Relaxed structures from a DFT study of these cases:
- MoOF4 adsorbed on a full inhibitor layer of (dimethylamino)trimethylsilane (bound by SiMe3(NMe2) + H* → SiC3H9* + C2H7N; 2.7 per nm²) on amorphous Al2O3 with 7.2 OH per nm²
- the reaction O-[C3H9Si]* + MoOF4 → O-MoOF3* + [C3H9Si]F at a full inhibitor layer of (dimethylamino)trimethylsilane (bound by SiMe3(NMe2) + H* → SiC3H9* + C2H7N; 2.7 per nm²) on amorphous Al2O3 with 7.2 OH per nm²
- the reaction O-H* + MoOF4 → O-MoOF3* + HF at a full inhibitor layer of (dimethylamino)trimethylsilane (bound by SiMe3(NMe2) + H* → SiC3H9* + C2H7N; 2.7 per nm²) on amorphous Al2O3 with 7.2 OH per nm²
- the reaction MoOF4 → MoOF3* + F* at a full inhibitor layer of (dimethylamino)trimethylsilane (bound by SiMe3(NMe2) + H* → SiC3H9* + C2H7N; 2.7 per nm²) on amorphous Al2O3 with 7.2 OH per nm²
- MoOF4 adsorbed on a full inhibitor layer of (dimethylamino)trimethylsilane (bound by SiMe3(NMe2) + H* → SiC3H9* + C2H7N; 2.7 per nm²), less one molecule per cell, on amorphous Al2O3 with 7.2 OH per nm²
- the reaction O-H* + MoOF4 → O-MoOF3* + HF at a full inhibitor layer of (dimethylamino)trimethylsilane (bound by SiMe3(NMe2) + H* → SiC3H9* + C2H7N; 2.7 per nm²), less one molecule per cell, on amorphous Al2O3 with 7.2 OH per nm²
- the reaction O-[C3H9Si]* + MoOF4 → O-MoOF3* + [C3H9Si]F at a full inhibitor layer of (dimethylamino)trimethylsilane (bound by SiMe3(NMe2) + H* → SiC3H9* + C2H7N; 2.7 per nm²), less one molecule per cell, on amorphous Al2O3 with 7.2 OH per nm²
- the reaction MoOF4 → MoOF3* + F* at a full inhibitor layer of (dimethylamino)trimethylsilane (bound by SiMe3(NMe2) + H* → SiC3H9* + C2H7N; 2.7 per nm²), less one molecule per cell, on amorphous Al2O3 with 7.2 OH per nm²

They can include metastable forms and reference structures, such as a clean host or a free molecule. Learned potentials proposed many of the starting structures, and made any amorphous part.

A slab (Al36C6F4H30MoO62Si2), relaxed in r2SCAN+rVV10 with the first 52 atoms held:
141
Lattice="10.3634 0 0 -0.0736 10.699 0 0 0 27.5" pbc="T T F"
H 0.559 4.656 6
H 9.607 0.713 6.199
H 5.632 10.403 6.731
O 0.467 5.129 6.829
O 9.748 10.666 6.761
H 9.216 6.821 7.071
O 5.081 10.394 7.52
H 5.85 3.325 7.611
H 1.074 0.032 7.696
O 8.667 6.339 7.703
O 9.895 2.857 7.856
O 7.309 9.059 7.923
O 7.394 1.112 8.008
O 5.21 2.731 8.013
O 2.407 3.369 8.13
Al 9.449 4.684 8.081
Al 1.776 5.05 8.104
O 2.843 6.349 8.106
Al 8.641 10.293 8.097
O 1.708 0.529 8.281
Al 1.059 2.227 8.485
Al 5.694 1.061 8.626
O 7.882 4.029 8.639
O 9.609 8.793 8.656
Al 8.473 2.212 8.85
Al 5.698 9.097 8.78
Al 8.071 7.672 8.858
O 3.776 9.044 9.201
Al 3.864 3.176 9.336
O 0.419 4.942 9.326
O 9.387 0.712 9.424
Al 3.141 7.388 9.432
O 4.031 1.361 9.509
O 6.329 7.542 9.528
Al 2.936 10.63 9.5
O 5.972 10.427 9.972
Al 6.879 4.149 10.114
O 0.801 2.328 10.245
O 5.134 4.168 10.174
Al 10.305 8.272 10.16
O 1.593 7.613 10.329
O 9.011 7.104 10.36
O 7.605 2.534 10.503
O 2.728 4.054 10.619
Al 0.226 0.58 10.739
O 4.096 6.629 10.674
Al 0.954 4.024 10.781
O 1.936 10.629 10.955
O 7.274 5.504 11.122
Al 5.875 6.843 11.183
O 9.971 9.604 11.252
Al 4.009 4.947 11.604
Al 5.897 10.061 11.629
Al 8.898 5.947 11.725
O 10.065 4.548 11.957
Al 1.922 7.216 12.044
Al 8.013 1.859 12.084
O 9.709 1.323 12.199
O 6.459 8.442 12.197
O 6.905 0.551 12.548
O 2.458 5.62 12.564
O 0.211 7.396 12.643
O 4.447 10.536 12.573
O 5.236 5.997 12.656
O 4.46 3.602 12.784
Al 2.562 10.368 12.792
O 2.686 8.497 12.908
Al 10.05 9.114 12.883
O 7.544 3.121 13.179
O 2.252 1.45 13.261
O 8.646 5.903 13.536
O 0.818 10.22 13.545
Al 0.354 1.223 13.696
Al 3.496 2.519 13.757
Al 5.968 3.472 13.797
Al 9.715 4.359 13.834
Al 5.622 0.421 13.882
Al 7.038 8.518 13.955
O 8.826 8.622 14.025
O 0.21 2.884 14.35
Al 2.268 5.313 14.293
F 4.772 8.269 14.319
Al 5.158 6.357 14.366
O 5.076 1.96 14.483
Al 9.998 7.044 14.488
O 0.582 5.519 14.557
Al 2.993 8.29 14.708
H 1.616 3.273 14.836
O 2.576 3.638 14.81
O 3.193 10.116 14.788
O 6.637 10.072 14.831
O 6.009 4.8 14.947
O 6.689 7.108 14.918
O 9.45 0.84 14.99
O 3.42 6.444 14.959
Al 7.685 5.609 15.127
O 1.107 8.07 15.181
H 0.814 8.988 15.288
O 8.658 4.13 15.368
H 2.706 10.633 15.432
Al 9.305 2.52 15.797
Al 8.063 10.675 15.757
O 8.977 6.699 15.998
O 7.701 1.618 16.402
H 8.619 7.531 16.351
O 3.277 8.256 16.807
O 8.472 9.479 16.927
H 7.039 1.927 17.02
H 2.933 7.362 16.989
O 10.32 2.568 17.195
H 0.758 5.629 17.167
H 2.304 4.747 17.279
F 3.304 0.116 17.409
C 1.397 5.031 17.822
H 0.857 8.524 17.811
H 0.893 10.312 18
O 5.383 9.417 18.303
Si 0.474 3.5 18.416
Mo 3.732 9.313 18.362
C 0.541 9.369 18.43
Si 9.02 9.395 18.467
H 1.691 5.637 18.685
H 8.853 6.945 18.696
H 8.642 4.576 18.789
H 8.901 1.094 18.947
H 2.488 2.147 18.909
H 7.35 7.716 19.215
C 8.439 7.801 19.233
F 3.404 7.73 19.262
C 8.547 0.187 19.441
C 9.376 4.084 19.434
H 0.928 9.26 19.447
H 7.459 0.242 19.526
C 1.625 2.489 19.488
H 1.122 1.603 19.882
H 8.878 3.25 19.935
F 3.295 10.17 19.931
H 9.674 4.803 20.201
H 2.002 3.063 20.337
H 8.761 7.723 20.274
H 8.958 0.174 20.454

A slab (Al36C6H30O61Si2), relaxed in r2SCAN+rVV10 with the first 52 atoms held:
135
Lattice="10.3634 0 0 -0.0736 10.699 0 0 0 27.5" pbc="T T F"
H 0.559 4.656 6
H 9.607 0.713 6.199
H 5.632 10.403 6.731
O 0.467 5.129 6.829
O 9.748 10.666 6.761
H 9.216 6.821 7.071
O 5.081 10.394 7.52
H 5.85 3.325 7.611
H 1.074 0.032 7.696
O 8.667 6.339 7.703
O 9.895 2.857 7.856
O 7.309 9.059 7.923
O 7.394 1.112 8.008
O 5.21 2.731 8.013
O 2.407 3.369 8.13
Al 9.449 4.684 8.081
Al 1.776 5.05 8.104
O 2.843 6.349 8.106
Al 8.641 10.293 8.097
O 1.708 0.529 8.281
Al 1.059 2.227 8.485
Al 5.694 1.061 8.626
O 7.882 4.029 8.639
O 9.609 8.793 8.656
Al 8.473 2.212 8.85
Al 5.698 9.097 8.78
Al 8.071 7.672 8.858
O 3.776 9.044 9.201
Al 3.864 3.176 9.336
O 0.419 4.942 9.326
O 9.387 0.712 9.424
Al 3.141 7.388 9.432
O 4.031 1.361 9.509
O 6.329 7.542 9.528
Al 2.936 10.63 9.5
O 5.972 10.427 9.972
Al 6.879 4.149 10.114
O 0.801 2.328 10.245
O 5.134 4.168 10.174
Al 10.305 8.272 10.16
O 1.593 7.613 10.329
O 9.011 7.104 10.36
O 7.605 2.534 10.503
O 2.728 4.054 10.619
Al 0.226 0.58 10.739
O 4.096 6.629 10.674
Al 0.954 4.024 10.781
O 1.936 10.629 10.955
O 7.274 5.504 11.122
Al 5.875 6.843 11.183
O 9.971 9.604 11.252
Al 4.009 4.947 11.604
Al 5.878 10.121 11.641
Al 8.893 5.927 11.702
O 10.065 4.551 11.953
Al 8.006 1.817 12.092
Al 1.994 7.277 12.082
O 9.727 1.311 12.205
O 6.37 8.455 12.197
O 4.38 10.546 12.499
O 6.868 0.559 12.58
O 2.48 5.651 12.568
O 5.236 5.975 12.621
O 0.282 7.436 12.669
Al 2.547 10.395 12.688
O 4.496 3.598 12.802
Al 10.098 9.139 12.901
O 2.748 8.53 13.073
O 7.608 3.122 13.175
O 2.299 1.438 13.298
O 8.624 5.928 13.508
O 0.891 10.236 13.527
Al 0.376 1.221 13.718
Al 3.508 2.546 13.788
Al 6.014 3.344 13.806
Al 9.7 4.341 13.825
Al 7.073 8.523 13.879
Al 5.36 0.236 14.038
O 8.824 8.613 13.963
Al 2.261 5.395 14.302
Al 5.145 6.158 14.324
O 0.221 2.886 14.361
Al 9.96 7.045 14.447
O 5.06 1.915 14.497
O 0.557 5.521 14.534
H 1.623 3.337 14.832
O 2.583 3.71 14.791
O 6.504 7.154 14.805
O 6.624 10.005 14.792
O 6.038 4.727 14.929
O 3.5 6.553 14.88
Al 2.853 8.344 14.946
O 3.888 10.002 14.908
O 9.429 0.837 14.951
Al 7.654 5.625 15.091
O 0.991 8.043 15.19
O 8.653 4.155 15.355
Al 8.038 10.662 15.703
Al 9.272 2.515 15.783
O 8.863 6.752 15.941
H 3.902 10.083 15.878
H 0.821 8.367 16.084
O 7.65 1.609 16.336
H 8.539 7.606 16.289
O 3.065 8.603 16.692
O 8.406 9.437 16.857
H 0.928 5.526 17.05
H 7.087 1.867 17.066
O 10.228 2.558 17.214
H 2.368 4.524 17.339
H 2.924 7.881 17.305
C 1.456 4.922 17.793
H 0.086 7.63 18.218
Si 0.338 3.547 18.411
H 8.647 4.903 18.413
H 0.721 9.276 18.432
Si 8.596 9.237 18.479
H 1.75 5.575 18.621
H 7.467 7.031 18.566
H 6.312 8.342 18.829
C -0.046 8.57 18.764
H 9.059 0.942 18.888
C 7.325 7.998 19.055
H 2.149 2.074 19.227
C 9.199 4.357 19.184
C 8.432 0.173 19.347
H 7.39 0.502 19.295
H 8.523 3.621 19.629
C 1.276 2.55 19.683
H 0.137 8.351 19.819
H 9.469 5.075 19.963
H 0.656 1.759 20.109
H 7.389 7.827 20.133
H 8.696 0.105 20.406
H 1.63 3.178 20.505

A slab (Al36C6F4H30MoO62Si2), relaxed in r2SCAN+rVV10 with the first 52 atoms held:
141
Lattice="10.3634 0 0 -0.0736 10.699 0 0 0 27.5" pbc="T T F"
H 0.559 4.656 6
H 9.607 0.713 6.199
H 5.632 10.403 6.731
O 0.467 5.129 6.829
O 9.748 10.666 6.761
H 9.216 6.821 7.071
O 5.081 10.394 7.52
H 5.85 3.325 7.611
H 1.074 0.032 7.696
O 8.667 6.339 7.703
O 9.895 2.857 7.856
O 7.309 9.059 7.923
O 7.394 1.112 8.008
O 5.21 2.731 8.013
O 2.407 3.369 8.13
Al 9.449 4.684 8.081
Al 1.776 5.05 8.104
O 2.843 6.349 8.106
Al 8.641 10.293 8.097
O 1.708 0.529 8.281
Al 1.059 2.227 8.485
Al 5.694 1.061 8.626
O 7.882 4.029 8.639
O 9.609 8.793 8.656
Al 8.473 2.212 8.85
Al 5.698 9.097 8.78
Al 8.071 7.672 8.858
O 3.776 9.044 9.201
Al 3.864 3.176 9.336
O 0.419 4.942 9.326
O 9.387 0.712 9.424
Al 3.141 7.388 9.432
O 4.031 1.361 9.509
O 6.329 7.542 9.528
Al 2.936 10.63 9.5
O 5.972 10.427 9.972
Al 6.879 4.149 10.114
O 0.801 2.328 10.245
O 5.134 4.168 10.174
Al 10.305 8.272 10.16
O 1.593 7.613 10.329
O 9.011 7.104 10.36
O 7.605 2.534 10.503
O 2.728 4.054 10.619
Al 0.226 0.58 10.739
O 4.096 6.629 10.674
Al 0.954 4.024 10.781
O 1.936 10.629 10.955
O 7.274 5.504 11.122
Al 5.875 6.843 11.183
O 9.971 9.604 11.252
Al 4.009 4.947 11.604
Al 5.895 10.113 11.629
Al 8.893 5.929 11.708
O 10.08 4.567 11.973
Al 8.007 1.816 12.096
Al 1.985 7.286 12.079
O 9.726 1.315 12.194
O 6.376 8.442 12.177
O 4.384 10.551 12.43
O 6.873 0.553 12.577
O 2.465 5.656 12.564
O 5.236 5.975 12.624
O 0.28 7.455 12.7
Al 2.56 10.42 12.711
O 4.465 3.617 12.818
Al 10.092 9.165 12.911
O 2.754 8.528 13.056
O 2.254 1.51 13.195
O 7.591 3.095 13.216
O 8.635 5.932 13.526
O 0.898 10.25 13.542
Al 0.385 1.234 13.706
Al 3.466 2.555 13.793
Al 5.983 3.351 13.806
Al 9.725 4.382 13.855
Al 7.052 8.509 13.854
Al 5.309 0.259 13.98
O 8.805 8.64 13.978
Al 2.264 5.426 14.294
Al 5.131 6.16 14.328
O 0.126 2.871 14.377
O 5.028 1.923 14.481
Al 9.966 7.081 14.482
O 0.57 5.55 14.592
O 6.505 9.964 14.747
O 3.672 10.183 14.741
O 2.63 3.765 14.835
O 6.501 7.148 14.795
O 9.323 0.776 14.856
O 6.029 4.729 14.936
O 3.491 6.582 14.876
Al 2.848 8.398 14.923
H 1.764 3.363 15.09
Al 7.641 5.642 15.101
O 0.99 8.091 15.234
O 8.643 4.176 15.401
Al 9.11 2.461 15.611
H 3.479 10.503 15.638
Al 7.933 10.622 15.634
F 1.97 1.389 15.998
O 8.854 6.775 15.953
H 0.765 8.613 16.019
O 7.532 1.605 16.204
H 8.527 7.624 16.309
O 3.229 8.72 16.608
H 6.872 1.89 16.837
O 8.186 9.44 16.865
O 10.121 2.154 17.092
H 1.517 6.401 17.333
H 2.964 8.091 17.279
H 5.574 7.941 17.515
O 0.582 10.277 17.486
Mo 1.108 1.17 17.721
H 9.416 4.833 17.892
H 6.853 6.793 17.984
F 1.816 3.507 18.082
F 2.901 1.094 18.279
C 1.916 6.246 18.34
H 3.007 6.182 18.281
C 6.354 7.729 18.253
H 5.875 0.212 18.37
Si 7.565 9.15 18.362
C 9.728 4.649 18.923
H 1.651 7.118 18.944
H 7.415 0.837 19.018
H 9.577 7.911 19.04
C 6.674 10.67 18.987
Si 1.209 4.69 19.056
H 9.326 3.688 19.248
H 5.866 7.568 19.22
F 0.657 1.415 19.516
C 8.966 8.691 19.504
H 9.296 5.432 19.553
H 9.619 9.541 19.712
H 6.301 10.511 20.003
H 8.594 8.305 20.457
C 1.836 4.318 20.755
H 2.927 4.299 20.782
H 1.47 3.347 21.093
H 1.496 5.077 21.464

A slab (Al36C3F3H21MoO62Si), relaxed in r2SCAN+rVV10 with the first 52 atoms held:
127
Lattice="10.3634 0 0 -0.0736 10.699 0 0 0 27.5" pbc="T T F"
H 0.559 4.656 6
H 9.607 0.713 6.199
H 5.632 10.403 6.731
O 0.467 5.129 6.829
O 9.748 10.666 6.761
H 9.216 6.821 7.071
O 5.081 10.394 7.52
H 5.85 3.325 7.611
H 1.074 0.032 7.696
O 8.667 6.339 7.703
O 9.895 2.857 7.856
O 7.309 9.059 7.923
O 7.394 1.112 8.008
O 5.21 2.731 8.013
O 2.407 3.369 8.13
Al 9.449 4.684 8.081
Al 1.776 5.05 8.104
O 2.843 6.349 8.106
Al 8.641 10.293 8.097
O 1.708 0.529 8.281
Al 1.059 2.227 8.485
Al 5.694 1.061 8.626
O 7.882 4.029 8.639
O 9.609 8.793 8.656
Al 8.473 2.212 8.85
Al 5.698 9.097 8.78
Al 8.071 7.672 8.858
O 3.776 9.044 9.201
Al 3.864 3.176 9.336
O 0.419 4.942 9.326
O 9.387 0.712 9.424
Al 3.141 7.388 9.432
O 4.031 1.361 9.509
O 6.329 7.542 9.528
Al 2.936 10.63 9.5
O 5.972 10.427 9.972
Al 6.879 4.149 10.114
O 0.801 2.328 10.245
O 5.134 4.168 10.174
Al 10.305 8.272 10.16
O 1.593 7.613 10.329
O 9.011 7.104 10.36
O 7.605 2.534 10.503
O 2.728 4.054 10.619
Al 0.226 0.58 10.739
O 4.096 6.629 10.674
Al 0.954 4.024 10.781
O 1.936 10.629 10.955
O 7.274 5.504 11.122
Al 5.875 6.843 11.183
O 9.971 9.604 11.252
Al 4.009 4.947 11.604
Al 5.894 10.118 11.633
Al 8.891 5.933 11.706
O 10.071 4.565 11.963
Al 8.023 1.813 12.099
Al 1.986 7.284 12.081
O 9.741 1.303 12.22
O 6.376 8.447 12.183
O 4.385 10.542 12.456
O 6.875 0.559 12.575
O 2.469 5.656 12.564
O 5.233 5.977 12.622
O 0.278 7.449 12.69
Al 2.556 10.408 12.69
O 4.479 3.613 12.811
Al 10.093 9.159 12.907
O 2.759 8.524 13.064
O 2.28 1.489 13.181
O 7.608 3.096 13.215
O 8.625 5.934 13.519
O 0.909 10.232 13.532
Al 0.42 1.214 13.756
Al 3.479 2.548 13.779
Al 5.996 3.35 13.802
Al 9.705 4.379 13.836
Al 7.06 8.519 13.863
Al 5.322 0.251 14
O 8.812 8.639 13.976
Al 2.257 5.412 14.294
Al 5.131 6.161 14.325
O 0.144 2.883 14.367
O 5.038 1.922 14.485
Al 9.962 7.072 14.474
O 0.56 5.54 14.567
O 2.569 3.724 14.797
O 6.495 7.156 14.795
O 6.545 9.985 14.76
O 3.761 10.11 14.814
O 9.35 0.793 14.907
H 1.634 3.347 14.874
O 6.032 4.731 14.93
O 3.488 6.565 14.883
Al 2.843 8.381 14.934
Al 7.64 5.649 15.104
O 0.985 8.075 15.218
O 8.639 4.178 15.388
Al 9.131 2.486 15.633
F 1.687 1.133 15.748
H 3.638 10.363 15.744
Al 7.956 10.632 15.674
O 8.853 6.777 15.943
H 0.781 8.515 16.056
O 7.585 1.618 16.271
H 8.536 7.623 16.317
O 3.139 8.674 16.653
H 6.914 1.91 16.891
O 8.201 9.439 16.895
O 10.223 2.313 17.108
H 2.912 8.014 17.308
H 5.566 7.902 17.422
Mo 1.179 1.245 17.626
F 3.039 1.469 17.742
O 0.564 10.367 17.704
H 6.843 6.777 17.944
H 5.781 0.186 18.209
C 6.318 7.705 18.191
Si 7.494 9.146 18.359
C 6.524 10.652 18.902
H 7.241 0.831 19.005
H 5.793 7.532 19.135
H 9.42 7.896 19.266
F 1.147 1.734 19.41
C 8.813 8.739 19.606
H 9.485 9.581 19.78
H 6.062 10.477 19.877
H 8.367 8.46 20.564
